Relaxed structures from a DFT study of interstitial H near the interface of SiO2 on Si(110)

They can include metastable forms and reference structures, such as a clean host or a free molecule. Learned potentials proposed many of the starting structures, and made any amorphous part.

A periodic cell (H7O73Si152, net moment 1 μB), relaxed in r2SCAN:
232
Lattice="10.8886 0 0 0 11.5491 0 -0.1241 0.8352 31.0585" pbc="T T T"
H 9.453 3.625 -0.003
Si 8.395 2.658 0.429
Si 1.523 4.106 0.532
Si 1.496 0.31 0.592
Si 2.869 6.047 0.705
Si 7.947 6.125 0.653
Si 1.436 7.895 0.681
Si 2.725 9.867 0.7
Si 6.653 0.243 0.806
Si 2.893 2.203 0.75
Si 8.096 9.963 0.796
Si 6.662 4.171 0.861
Si 6.686 8.084 0.851
Si 0.033 4.097 2.448
Si 0.03 0.283 2.496
Si 9.511 2.168 2.486
Si 9.518 6.026 2.453
Si -0.007 7.947 2.557
Si 9.547 9.904 2.625
Si 5.355 0.269 2.736
Si 4.082 6.042 2.712
Si 3.995 9.895 2.687
Si 4.036 2.206 2.778
Si 5.397 4.106 2.786
Si 5.383 8.005 2.769
Si 1.298 0.277 4.515
Si 8.179 2.176 4.471
Si 1.296 4.132 4.48
Si 8.186 6.034 4.458
Si 1.303 7.963 4.534
Si 6.807 0.261 4.57
Si 2.636 2.204 4.62
Si 6.836 4.109 4.601
Si 2.663 6.045 4.569
Si 6.829 7.966 4.595
Si 2.642 9.898 4.583
Si 8.179 9.896 4.556
Si 9.499 2.188 6.43
Si 10.85 4.12 6.427
Si 9.495 6.043 6.429
Si 5.42 0.266 6.477
Si 10.854 0.267 6.46
Si 4.057 2.196 6.495
Si 5.434 4.115 6.493
Si 4.062 6.038 6.47
Si 5.429 7.964 6.493
Si 10.855 7.962 6.473
Si 4.055 9.888 6.476
Si 9.504 9.891 6.492
Si 1.343 0.264 8.382
Si 6.772 0.265 8.402
Si 2.7 2.192 8.41
Si 8.135 2.19 8.362
Si 1.334 4.115 8.359
Si 6.776 4.115 8.416
Si 2.704 6.037 8.393
Si 8.132 6.043 8.364
Si 1.342 7.961 8.393
Si 6.771 7.965 8.425
Si 2.704 9.886 8.409
Si 8.132 9.889 8.405
Si 4.053 2.188 10.335
Si 9.501 2.185 10.284
Si -0.03 4.116 10.284
Si 5.415 4.114 10.337
Si 4.056 6.039 10.322
Si 9.499 6.043 10.285
Si -0.019 7.962 10.323
Si 4.054 9.886 10.346
Si 9.507 9.884 10.317
Si -0.024 11.81 10.307
Si 5.414 11.811 10.327
Si 5.418 7.964 10.355
Si 2.677 2.186 12.243
Si 8.139 2.182 12.208
Si 1.327 4.12 12.214
Si 6.784 4.114 12.249
Si 2.694 6.041 12.239
Si 8.143 6.042 12.214
Si 8.155 9.884 12.244
Si 1.327 11.803 12.245
Si 6.785 11.799 12.24
Si 1.331 7.965 12.266
Si 6.782 7.971 12.283
Si 2.696 9.887 12.279
Si 4.065 2.169 14.139
Si 9.516 2.178 14.111
Si -0.03 4.109 14.137
Si 9.496 6.046 14.135
Si 4.078 6.055 14.146
Si 5.408 4.099 14.165
Si -0.024 7.963 14.204
Si 5.413 7.981 14.218
Si 4.034 9.89 14.232
Si 9.494 9.877 14.183
Si -0.026 11.802 14.176
Si 5.416 11.807 14.158
Si 8.204 2.184 16.042
Si 1.454 4.09 15.97
Si 2.711 6.05 16.043
Si 8.068 6.037 16.002
Si 2.767 2.149 16.082
Si 6.779 4.079 16.073
Si 8.074 9.89 16.069
Si 1.319 11.833 16.12
Si 6.777 11.838 16.072
Si 1.297 7.953 16.172
Si 6.701 7.973 16.202
Si 2.668 9.884 16.189
Si 9.495 5.921 17.824
Si 9.626 2.311 17.944
Si 0.166 4.174 17.869
Si 4.114 2.165 18.03
Si 5.45 4.094 18.032
Si 4.023 5.968 17.984
Si 10.676 7.944 18.022
Si 9.412 9.944 17.973
Si 5.454 11.781 18.021
Si -0.054 11.803 18.056
Si 5.279 7.922 18.169
Si 3.987 9.959 18.178
O 8.581 2.744 19.15
O 8.585 5.499 19.144
H 3.207 2.173 19.218
O 0.992 4.315 19.307
O 3.084 5.928 19.335
O 6.43 11.694 19.348
O 6.363 4.119 19.415
O 8.531 10.07 19.369
O 0.854 11.589 19.416
O 6.092 7.649 19.598
O 3.124 10.266 19.564
Si 7.95 4.124 19.728
Si 1.893 5.308 20.225
Si 0.272 7.899 20.309
Si 7.429 10.828 20.274
Si 1.758 10.639 20.372
O 1.022 6.538 20.807
O 1.051 9.244 20.773
H 9.834 7.922 20.953
Si 6.103 8.161 21.126
O 6.653 9.684 21.116
O 8.293 4.107 21.283
O 8.091 11.864 21.323
O 2.493 4.482 21.466
O 4.618 8.194 21.789
O 1.945 11.438 21.754
O 6.974 7.178 22.096
O 3.099 2.071 22.384
O 4.949 3.957 22.369
Si 3.354 3.661 22.531
Si 8.732 4.58 22.743
Si 7.704 0.813 22.814
O 6.61 1.994 22.805
O 9.187 6.142 22.818
Si 2.082 0.953 22.96
O 9.971 3.7 23.261
Si 8.091 7.247 23.287
O 0.712 1.67 23.444
Si 6.082 3.397 23.397
Si 4.435 8.309 23.396
O 8.407 8.841 23.454
O 9.033 1.259 23.591
O 7.369 4.358 23.613
O 7.016 11.145 23.594
O 3.189 9.245 23.769
Si 10.216 2.272 23.989
O 4.117 6.83 24.001
O 5.807 8.903 24.036
O 2.927 4.025 24.061
Si 7.218 9.685 24.207
O 2.68 11.744 24.265
H 0.346 9.186 24.61
O 0.768 10.047 24.613
O 5.339 3.26 24.841
O 7.807 6.825 24.848
Si 2.368 10.231 24.761
Si 3.884 3.769 25.353
Si 3.593 6.67 25.531
O 10.139 2.522 25.598
O 1.991 6.958 25.609
O 7.583 9.881 25.77
O 10.266 7.161 25.913
O 9.078 4.866 26.128
O 3.967 5.205 26.109
Si 8.797 6.457 26.081
O 3.259 2.632 26.302
O 2.837 9.979 26.297
H 6.694 12.224 26.306
O 4.36 7.813 26.368
Si 0.794 7.002 26.694
Si 9.446 3.419 26.755
Si 6.761 10.848 26.796
O 5.285 10.256 26.959
Si 4.056 9.242 27.066
O 8.078 2.777 27.358
O 8.114 6.988 27.442
O 1.337 1.256 27.547
O 0.863 5.673 27.578
Si 2.618 2.22 27.713
O 1.017 8.228 27.711
O 10.418 3.559 28.054
O 7.461 10.805 28.255
O 9.845 11.977 28.328
O 2.145 3.57 28.477
O 9.685 9.373 28.491
O 3.676 1.42 28.649
Si 0.784 4.432 28.586
O 3.85 8.86 28.629
O 5.792 2.875 28.702
Si 7.349 3.29 28.712
Si 0.521 12.076 28.734
O 7.413 4.895 28.773
Si 7.405 6.504 28.804
O 5.888 7.079 28.871
Si 0.357 9.132 28.858
O 1.103 10.572 28.91
Si 8.927 10.752 28.88
Si 4.76 7.967 29.635
Si 4.764 2.072 29.651
O 8.05 2.659 30.046
O 0.626 4.922 30.116
O 8.27 6.988 30.099
O 0.65 1.297 30.159
O 0.471 8.483 30.331
O 5.583 0.969 30.508
O 3.767 6.988 30.46
O 8.884 10.839 30.489
O 5.531 8.992 30.619
H 3.553 10.699 30.622
O 3.987 3.044 30.683
H 5.603 5.023 30.768

A periodic cell (H7O73Si152, charge +1), relaxed in r2SCAN:
232
Lattice="10.8886 0 0 0 11.5491 0 -0.1241 0.8352 31.0585" pbc="T T T"
Si 8.472 2.811 0.436
Si 1.532 4.116 0.516
Si 1.487 0.307 0.574
Si 2.881 2.198 0.737
Si 2.87 6.053 0.707
Si 7.969 6.152 0.656
Si 1.426 7.89 0.655
Si 2.711 9.862 0.682
Si 8.168 9.902 0.777
Si 6.459 11.442 0.79
Si 6.653 4.221 0.878
Si 6.654 8.078 0.864
Si 0.048 4.113 2.446
Si 0.035 0.298 2.482
Si 9.519 2.186 2.483
Si 9.524 6.04 2.463
Si 0.006 7.953 2.548
Si 9.566 9.913 2.64
Si 4.065 6.052 2.72
Si 3.971 9.886 2.676
Si 5.322 0.297 2.763
Si 4.012 2.244 2.766
Si 5.398 4.13 2.802
Si 5.373 8.011 2.788
Si 1.292 0.295 4.514
Si 8.184 2.197 4.466
Si 1.297 4.146 4.487
Si 8.189 6.044 4.464
Si 1.305 7.979 4.535
Si 6.822 0.273 4.567
Si 2.637 2.216 4.628
Si 6.835 4.123 4.614
Si 2.661 6.059 4.582
Si 6.828 7.972 4.604
Si 2.637 9.919 4.593
Si 8.177 9.899 4.556
Si 9.498 2.2 6.432
Si 10.851 4.13 6.433
Si 9.498 6.056 6.434
Si 5.422 0.279 6.474
Si 10.854 0.281 6.463
Si 4.06 2.208 6.501
Si 5.434 4.127 6.505
Si 4.061 6.049 6.48
Si 5.428 7.974 6.502
Si 10.857 7.977 6.476
Si 4.058 9.901 6.48
Si 9.506 9.904 6.494
Si 1.345 0.274 8.386
Si 6.774 0.276 8.402
Si 2.701 2.202 8.416
Si 8.135 2.201 8.365
Si 1.336 4.125 8.364
Si 6.778 4.126 8.425
Si 2.703 6.047 8.401
Si 8.135 6.054 8.369
Si 1.344 7.972 8.397
Si 6.772 7.975 8.431
Si 2.705 9.898 8.414
Si 8.132 9.899 8.407
Si 4.055 2.198 10.34
Si 9.503 2.194 10.287
Si -0.03 4.125 10.289
Si 5.416 4.123 10.345
Si 4.058 6.048 10.329
Si 9.502 6.052 10.29
Si -0.018 7.972 10.326
Si 9.509 9.893 10.319
Si -0.023 11.819 10.312
Si 5.414 11.82 10.329
Si 5.418 7.973 10.36
Si 4.056 9.895 10.351
Si 2.678 2.193 12.248
Si 8.14 2.189 12.211
Si 1.328 4.127 12.219
Si 2.694 6.048 12.245
Si 8.145 6.05 12.219
Si 8.156 9.891 12.246
Si 1.328 11.81 12.249
Si 6.787 11.806 12.242
Si 6.787 4.121 12.256
Si 1.333 7.972 12.27
Si 6.784 7.979 12.287
Si 2.696 9.895 12.284
Si 4.068 2.175 14.143
Si 9.517 2.183 14.113
Si -0.03 4.115 14.141
Si 4.081 6.06 14.149
Si 9.498 6.052 14.14
Si 5.409 4.105 14.171
Si -0.023 7.969 14.208
Si 5.413 7.987 14.22
Si 4.035 9.896 14.238
Si 9.496 9.884 14.185
Si -0.024 11.808 14.181
Si 5.416 11.813 14.16
Si 8.201 2.186 16.042
Si 1.458 4.094 15.969
Si 8.067 6.042 16.005
Si 2.715 6.054 16.046
Si 2.772 2.154 16.087
Si 6.78 4.083 16.08
Si 8.073 9.895 16.068
Si 1.324 11.838 16.123
Si 6.774 11.841 16.078
Si 1.302 7.957 16.173
Si 6.7 7.979 16.203
Si 2.671 9.889 16.197
Si 9.496 5.924 17.825
Si 9.628 2.312 17.94
Si 0.166 4.176 17.865
Si 4.117 2.171 18.038
Si 5.455 4.099 18.044
Si 4.026 5.971 17.989
Si 10.679 7.947 18.019
Si 9.416 9.946 17.969
Si 5.452 11.783 18.033
Si -0.054 11.806 18.055
Si 5.281 7.926 18.173
Si 3.982 9.96 18.195
O 8.579 2.742 19.143
O 8.592 5.499 19.147
H 3.202 2.179 19.22
O 0.991 4.317 19.302
O 3.081 5.934 19.334
O 6.37 4.124 19.426
O 8.537 10.07 19.365
O 0.844 11.588 19.422
O 6.435 11.695 19.354
O 6.108 7.649 19.593
O 3.107 10.258 19.578
Si 7.959 4.123 19.732
Si 1.891 5.309 20.221
Si 0.262 7.894 20.308
Si 7.438 10.826 20.273
Si 1.74 10.636 20.381
O 1.019 6.539 20.807
O 1.023 9.246 20.797
H 9.819 7.906 20.944
Si 6.12 8.158 21.122
O 6.667 9.68 21.119
O 8.321 4.095 21.283
O 8.107 11.856 21.326
O 2.489 4.478 21.458
O 4.634 8.189 21.783
O 1.903 11.428 21.775
O 6.989 7.176 22.095
O 3.083 2.064 22.383
O 4.945 3.94 22.357
Si 3.349 3.655 22.52
Si 8.736 4.572 22.748
Si 7.708 0.804 22.813
O 6.617 1.985 22.799
O 9.195 6.132 22.83
Si 2.074 0.951 22.971
O 9.964 3.692 23.296
Si 8.098 7.237 23.293
Si 6.082 3.387 23.384
Si 4.451 8.302 23.388
O 0.708 1.66 23.485
O 8.422 8.831 23.465
O 9.035 1.24 23.604
O 7.362 4.354 23.601
O 7.022 11.136 23.594
O 3.209 9.246 23.759
H 0.364 9.587 23.941
Si 10.206 2.262 24.016
O 4.137 6.825 23.996
O 5.819 8.892 24.041
O 2.929 4.027 24.051
Si 7.228 9.677 24.207
O 2.675 11.725 24.264
O 5.34 3.246 24.831
O 0.796 9.864 24.752
Si 2.378 10.207 24.764
O 7.795 6.808 24.85
Si 3.889 3.768 25.337
Si 3.595 6.659 25.517
O 10.113 2.495 25.631
O 1.994 6.932 25.574
O 7.586 9.879 25.774
O 10.247 7.098 25.92
O 3.981 5.197 26.102
Si 8.776 6.421 26.082
O 9.012 4.821 26.156
O 3.254 2.633 26.288
O 2.845 9.994 26.306
H 6.678 12.219 26.314
O 4.345 7.802 26.374
Si 0.796 6.995 26.651
Si 9.435 3.397 26.79
Si 6.755 10.84 26.792
O 5.289 10.236 26.981
Si 4.05 9.233 27.066
O 8.094 6.954 27.448
O 1.323 1.259 27.529
O 8.105 2.734 27.466
O 0.9 5.67 27.555
Si 2.604 2.221 27.688
O 1.032 8.212 27.683
O 10.428 3.569 28.072
O 7.459 10.798 28.256
O 9.842 11.967 28.32
O 2.154 3.558 28.487
O 9.694 9.352 28.453
O 3.656 1.404 28.627
Si 0.804 4.446 28.57
O 3.844 8.853 28.634
O 5.802 2.836 28.734
Si 0.52 12.066 28.714
Si 7.352 3.269 28.788
Si 7.401 6.489 28.815
Si 0.369 9.117 28.819
Si 8.936 10.726 28.841
O 7.422 4.875 28.85
O 5.884 7.061 28.889
O 1.105 10.564 28.89
Si 4.736 2.041 29.631
Si 4.758 7.962 29.63
O 0.644 1.285 30.145
O 0.643 4.944 30.103
O 8.267 7.008 30.103
O 7.972 2.662 30.196
O 0.471 8.479 30.304
O 5.539 0.876 30.456
O 3.78 6.989 30.476
O 8.908 10.793 30.463
O 5.534 8.997 30.614
H 3.542 10.694 30.608
O 4.009 2.993 30.706
H 5.611 5.029 30.773
H 9.384 4.575 30.985

A periodic cell (H7O73Si152, net moment 1 μB), relaxed in r2SCAN:
232
Lattice="10.8886 0 0 0 11.5491 0 -0.1241 0.8352 31.0585" pbc="T T T"
Si 8.059 2.111 0.298
H 9.542 2.171 0.519
Si 1.484 4.081 0.515
Si 1.476 0.319 0.593
Si 7.98 6.046 0.603
Si 6.706 0.225 0.745
Si 2.896 2.203 0.724
Si 2.863 6.022 0.673
Si 1.457 7.894 0.681
Si 2.726 9.879 0.706
Si 6.805 4.047 0.834
Si 8.074 9.883 0.793
Si 6.693 7.995 0.857
Si 9.529 6.04 2.44
Si 0.03 0.283 2.525
Si 0.046 4.121 2.47
Si 0.01 7.955 2.554
Si 9.541 9.9 2.622
Si 5.406 0.252 2.69
Si 4.067 2.182 2.745
Si 9.587 2.199 2.745
Si 5.465 4.059 2.741
Si 4.111 5.984 2.674
Si 4.037 9.882 2.672
Si 5.395 7.96 2.776
Si 1.327 0.256 4.521
Si 1.321 4.117 4.491
Si 8.199 6.028 4.455
Si 1.338 7.948 4.521
Si 6.818 0.25 4.569
Si 2.666 2.187 4.598
Si 8.173 2.181 4.607
Si 6.837 4.111 4.612
Si 2.699 6.022 4.551
Si 6.836 7.952 4.605
Si 2.683 9.882 4.575
Si 8.188 9.884 4.561
Si -0.019 4.11 6.44
Si 9.515 6.035 6.425
Si -0.013 0.253 6.468
Si 5.432 0.257 6.478
Si 4.069 2.187 6.489
Si 9.525 2.177 6.518
Si 5.437 4.112 6.501
Si 4.071 6.034 6.474
Si -0.007 7.951 6.463
Si 5.445 7.953 6.506
Si 4.072 9.877 6.484
Si 9.523 9.877 6.491
Si 1.357 0.253 8.392
Si 6.785 0.254 8.406
Si 2.71 2.184 8.407
Si 8.146 2.181 8.419
Si 1.349 4.11 8.37
Si 6.79 4.109 8.421
Si 2.713 6.034 8.397
Si 8.149 6.035 8.362
Si 1.351 7.954 8.396
Si 6.787 7.956 8.433
Si 2.716 9.877 8.415
Si 8.149 9.879 8.406
Si 4.063 2.182 10.332
Si 9.513 2.18 10.326
Si -0.02 4.111 10.295
Si 5.423 4.11 10.337
Si 4.066 6.035 10.326
Si 9.509 6.037 10.289
Si -0.012 7.957 10.325
Si 9.515 9.879 10.323
Si -0.014 11.803 10.317
Si 5.422 11.803 10.328
Si 5.429 7.958 10.36
Si 4.064 9.877 10.352
Si 2.684 2.181 12.241
Si 8.142 2.178 12.236
Si 1.335 4.116 12.223
Si 2.701 6.038 12.242
Si 8.148 6.038 12.216
Si 8.159 9.88 12.248
Si 6.789 11.794 12.244
Si 6.788 4.11 12.252
Si 1.337 7.961 12.269
Si 6.788 7.967 12.289
Si 2.703 9.882 12.282
Si 1.335 11.798 12.252
Si 4.067 2.166 14.139
Si 9.518 2.176 14.133
Si -0.028 4.107 14.143
Si 9.5 6.044 14.136
Si 5.408 4.098 14.163
Si 4.08 6.054 14.15
Si -0.023 7.961 14.204
Si 5.417 7.978 14.223
Si 4.037 9.887 14.236
Si 9.496 9.876 14.186
Si -0.025 11.799 14.18
Si 5.418 11.805 14.159
Si 1.449 4.09 15.978
Si 8.073 6.035 16.004
Si 2.703 6.051 16.042
Si 2.759 2.147 16.078
Si 8.205 2.184 16.062
Si 6.78 4.08 16.068
Si 8.076 9.89 16.072
Si 1.312 11.831 16.124
Si 6.78 11.838 16.072
Si 1.292 7.954 16.174
Si 6.705 7.971 16.204
Si 2.663 9.884 16.187
Si 9.495 5.923 17.831
Si 0.168 4.176 17.884
Si 4.106 2.165 18.02
Si 9.622 2.317 17.967
Si 5.437 4.095 18.011
Si 4.015 5.97 17.977
Si 10.674 7.947 18.029
Si 9.404 9.945 17.984
Si 5.449 11.785 18.012
Si -0.061 11.805 18.064
Si 5.272 7.922 18.16
Si 3.987 9.959 18.167
O 8.575 5.506 19.146
H 3.204 2.175 19.211
O 8.589 2.757 19.182
O 0.996 4.317 19.32
O 3.085 5.932 19.334
O 6.424 11.707 19.339
O 6.348 4.118 19.392
O 8.511 10.066 19.374
O 0.858 11.59 19.416
O 6.066 7.652 19.598
O 3.127 10.262 19.555
Si 7.928 4.136 19.73
Si 1.899 5.314 20.234
Si 0.276 7.906 20.316
Si 7.408 10.832 20.272
Si 1.767 10.642 20.368
O 1.026 6.546 20.812
O 1.058 9.251 20.777
H 9.838 7.932 20.959
Si 6.072 8.171 21.123
O 6.61 9.698 21.107
O 8.205 4.146 21.295
O 8.07 11.864 21.323
O 2.506 4.498 21.477
O 1.972 11.45 21.74
O 4.592 8.19 21.799
O 6.959 7.192 22.082
O 3.12 2.086 22.384
O 4.958 3.985 22.4
Si 3.363 3.678 22.546
Si 8.707 4.598 22.741
Si 7.696 0.824 22.813
O 6.609 2.01 22.81
O 9.171 6.158 22.807
Si 2.094 0.969 22.943
O 9.966 3.708 23.188
Si 8.085 7.28 23.258
O 0.716 1.689 23.399
Si 6.084 3.404 23.426
Si 4.417 8.316 23.407
O 8.393 8.877 23.409
O 9.039 1.265 23.567
O 7.003 11.168 23.608
O 7.377 4.357 23.659
O 3.171 9.252 23.783
Si 10.22 2.293 23.938
O 4.109 6.841 24.026
O 5.794 8.918 24.029
O 2.925 4.029 24.076
Si 7.207 9.698 24.195
O 2.67 11.759 24.257
O 0.751 10.071 24.613
H 0.313 9.222 24.707
O 7.806 6.886 24.824
Si 2.35 10.251 24.762
O 5.326 3.239 24.861
Si 3.875 3.763 25.373
O 10.149 2.578 25.539
Si 3.586 6.662 25.554
O 1.977 6.892 25.638
O 7.585 9.866 25.759
O 10.277 7.254 25.906
Si 8.81 6.537 26.049
O 9.131 4.954 26.06
O 3.989 5.2 26.124
O 3.217 2.645 26.323
O 2.818 10.008 26.3
O 4.316 7.82 26.402
H 6.751 12.207 26.368
Si 9.404 3.478 26.659
Si 0.781 7.014 26.714
Si 6.77 10.813 26.807
O 5.274 10.261 26.924
O 7.96 2.88 27.111
Si 4.032 9.267 27.072
O 8.12 7.063 27.406
O 1.258 1.275 27.54
O 0.744 5.715 27.647
Si 2.541 2.234 27.72
O 1.072 8.247 27.708
O 10.311 3.566 28.012
O 7.446 10.692 28.274
O 9.796 11.945 28.345
O 5.65 2.873 28.527
Si 7.188 3.361 28.454
O 2.043 3.587 28.47
O 7.198 4.96 28.539
O 9.711 9.333 28.48
Si 0.665 4.425 28.596
O 3.833 8.931 28.647
O 3.57 1.413 28.675
Si 7.361 6.543 28.726
Si 0.474 12.078 28.739
O 5.887 7.2 28.844
Si 0.386 9.132 28.855
O 1.094 10.588 28.913
Si 8.918 10.687 28.888
Si 4.726 2.076 29.596
Si 4.729 8.009 29.638
O 7.966 2.749 29.717
O 8.272 6.882 30.039
O 0.609 1.293 30.168
O 0.485 4.845 30.153
O 0.5 8.478 30.326
O 5.601 1.012 30.445
O 3.744 6.975 30.411
O 8.888 10.755 30.498
O 3.983 3.063 30.647
H 3.537 10.74 30.615
O 5.473 8.986 30.685
H 5.704 4.945 30.769

A periodic cell (H7O73Si152, charge -1), relaxed in r2SCAN:
232
Lattice="10.8886 0 0 0 11.5491 0 -0.1241 0.8352 31.0585" pbc="T T T"
H 9.553 2.942 0.049
Si 8.243 2.253 0.392
Si 1.494 4.1 0.532
Si 1.478 0.329 0.607
Si 7.967 6.067 0.634
Si 6.769 0.355 0.723
Si 2.897 2.214 0.731
Si 2.872 6.032 0.7
Si 1.466 7.903 0.698
Si 2.734 9.892 0.715
Si 6.79 4.061 0.835
Si 8.062 9.953 0.798
Si 6.715 8.036 0.856
Si 0.007 4.074 2.449
Si 9.54 6.032 2.441
Si -0.003 0.333 2.515
Si 9.428 2.193 2.536
Si 0 7.964 2.556
Si 9.549 9.921 2.613
Si 5.445 0.278 2.67
Si 4.081 2.192 2.747
Si 5.463 4.08 2.741
Si 4.121 6.008 2.692
Si 4.056 9.916 2.672
Si 5.4 7.987 2.766
Si 8.2 6.028 4.446
Si 1.317 0.275 4.495
Si 1.307 4.119 4.456
Si 2.684 6.028 4.545
Si 1.341 7.965 4.513
Si 6.824 0.269 4.568
Si 2.665 2.198 4.588
Si 8.21 2.173 4.552
Si 6.853 4.097 4.602
Si 6.847 7.963 4.592
Si 2.68 9.905 4.56
Si 8.192 9.9 4.551
Si -0.015 4.114 6.42
Si 9.519 6.042 6.413
Si -0.008 0.266 6.454
Si 5.434 0.265 6.468
Si 4.071 2.196 6.477
Si 9.522 2.185 6.485
Si 5.445 4.119 6.485
Si 4.073 6.038 6.459
Si -0.007 7.962 6.454
Si 5.444 7.962 6.487
Si 4.072 9.888 6.469
Si 9.527 9.89 6.481
Si 1.361 0.262 8.378
Si 6.788 0.265 8.396
Si 2.715 2.193 8.396
Si 8.153 2.19 8.394
Si 1.351 4.117 8.353
Si 6.793 4.116 8.408
Si 2.718 6.04 8.385
Si 8.153 6.043 8.35
Si 1.355 7.961 8.385
Si 6.789 7.964 8.416
Si 2.72 9.884 8.403
Si 8.151 9.889 8.395
Si 4.067 2.19 10.322
Si 9.515 2.187 10.306
Si -0.015 4.118 10.28
Si 5.43 4.117 10.327
Si 4.07 6.042 10.315
Si 9.512 6.043 10.277
Si -0.007 7.964 10.315
Si 5.435 7.965 10.348
Si 4.07 9.885 10.34
Si 9.519 9.886 10.311
Si -0.01 11.811 10.303
Si 5.429 11.811 10.319
Si 2.691 2.188 12.232
Si 8.15 2.184 12.222
Si 1.34 4.122 12.21
Si 6.794 4.116 12.243
Si 2.708 6.044 12.232
Si 8.155 6.044 12.207
Si 8.167 9.887 12.239
Si 1.339 11.804 12.24
Si 6.795 11.801 12.235
Si 1.343 7.967 12.259
Si 6.794 7.973 12.278
Si 2.709 9.888 12.272
Si 4.074 2.171 14.131
Si 9.526 2.181 14.121
Si -0.019 4.112 14.133
Si 9.507 6.049 14.129
Si 4.087 6.059 14.141
Si 5.416 4.103 14.155
Si -0.014 7.966 14.197
Si 5.425 7.983 14.214
Si 4.044 9.892 14.228
Si 9.504 9.881 14.178
Si -0.015 11.804 14.171
Si 5.426 11.81 14.152
Si 1.46 4.095 15.968
Si 8.081 6.04 15.997
Si 2.716 6.055 16.037
Si 2.772 2.152 16.073
Si 8.214 2.188 16.051
Si 6.788 4.084 16.062
Si 8.085 9.894 16.066
Si 1.324 11.836 16.116
Si 6.787 11.842 16.067
Si 1.302 7.958 16.167
Si 6.711 7.976 16.198
Si 2.676 9.888 16.183
Si 9.503 5.926 17.822
Si 0.176 4.179 17.871
Si 4.12 2.169 18.017
Si 9.633 2.319 17.954
Si 5.453 4.099 18.01
Si 4.028 5.973 17.974
Si 10.683 7.949 18.021
Si 9.416 9.95 17.976
Si 5.462 11.788 18.01
Si -0.048 11.809 18.055
Si 5.285 7.926 18.161
Si 3.997 9.964 18.168
O 8.591 5.507 19.142
H 3.219 2.179 19.21
O 8.601 2.757 19.172
O 1.003 4.32 19.309
O 3.096 5.93 19.331
O 6.436 11.708 19.34
O 6.365 4.121 19.392
O 8.531 10.077 19.372
O 0.865 11.593 19.412
O 6.085 7.654 19.596
O 3.137 10.272 19.556
Si 7.947 4.136 19.727
Si 1.908 5.312 20.225
Si 0.285 7.905 20.307
Si 7.426 10.837 20.271
Si 1.773 10.645 20.366
O 1.036 6.545 20.804
O 1.067 9.25 20.766
H 9.849 7.929 20.955
Si 6.095 8.171 21.124
O 6.635 9.697 21.104
O 8.239 4.14 21.289
O 8.085 11.871 21.324
O 2.509 4.489 21.466
O 1.966 11.447 21.743
O 4.613 8.195 21.793
O 6.979 7.191 22.084
O 3.117 2.079 22.379
O 4.96 3.971 22.382
Si 3.366 3.67 22.538
Si 8.72 4.594 22.743
Si 7.706 0.822 22.818
O 6.618 2.007 22.812
O 9.185 6.154 22.81
Si 2.094 0.964 22.95
O 9.971 3.701 23.206
Si 8.098 7.271 23.272
O 0.719 1.684 23.412
Si 6.087 3.404 23.418
Si 4.435 8.315 23.403
O 8.409 8.868 23.419
O 9.045 1.262 23.579
O 7.376 4.363 23.64
O 7.013 11.158 23.597
O 3.195 9.259 23.774
Si 10.225 2.288 23.963
O 4.114 6.838 24.007
O 5.815 8.908 24.026
O 2.928 4.028 24.063
Si 7.224 9.694 24.201
O 2.679 11.752 24.257
O 0.772 10.059 24.608
O 7.815 6.872 24.833
H 0.324 9.223 24.757
Si 2.369 10.242 24.768
O 5.329 3.252 24.85
Si 3.874 3.764 25.367
Si 3.588 6.671 25.539
O 10.157 2.567 25.56
O 1.985 6.94 25.613
O 7.603 9.873 25.759
O 10.274 7.24 25.909
O 9.132 4.93 26.066
O 3.971 5.205 26.11
Si 8.811 6.513 26.069
O 3.228 2.633 26.303
O 2.84 9.992 26.301
O 4.346 7.819 26.372
H 6.754 12.21 26.353
Si 9.421 3.465 26.698
Si 0.79 7.017 26.703
Si 6.786 10.823 26.811
O 5.294 10.256 26.917
Si 4.06 9.253 27.072
O 7.998 2.85 27.173
O 8.114 7.024 27.424
O 1.292 1.263 27.54
O 0.797 5.686 27.58
Si 2.575 2.225 27.717
O 1.063 8.236 27.715
O 10.352 3.574 28.028
O 7.466 10.715 28.27
O 9.825 11.945 28.337
O 2.084 3.582 28.453
O 9.717 9.343 28.492
O 5.689 2.906 28.564
Si 7.26 3.303 28.559
Si 0.719 4.437 28.586
O 7.339 4.91 28.65
O 3.866 8.891 28.635
O 3.621 1.42 28.657
Si 0.5 12.075 28.741
Si 7.39 6.506 28.774
O 5.887 7.115 28.853
Si 0.39 9.131 28.868
O 1.114 10.58 28.905
Si 8.934 10.705 28.902
Si 4.749 2.097 29.612
Si 4.757 7.972 29.643
O 7.971 2.599 29.802
O 0.584 4.926 30.116
O 8.278 6.938 30.069
O 0.637 1.293 30.163
O 0.516 8.483 30.337
O 3.745 6.981 30.431
O 5.595 1.027 30.472
O 8.897 10.777 30.506
O 3.964 3.08 30.635
H 3.541 10.735 30.62
O 5.517 8.972 30.653
H 5.676 5.003 30.783
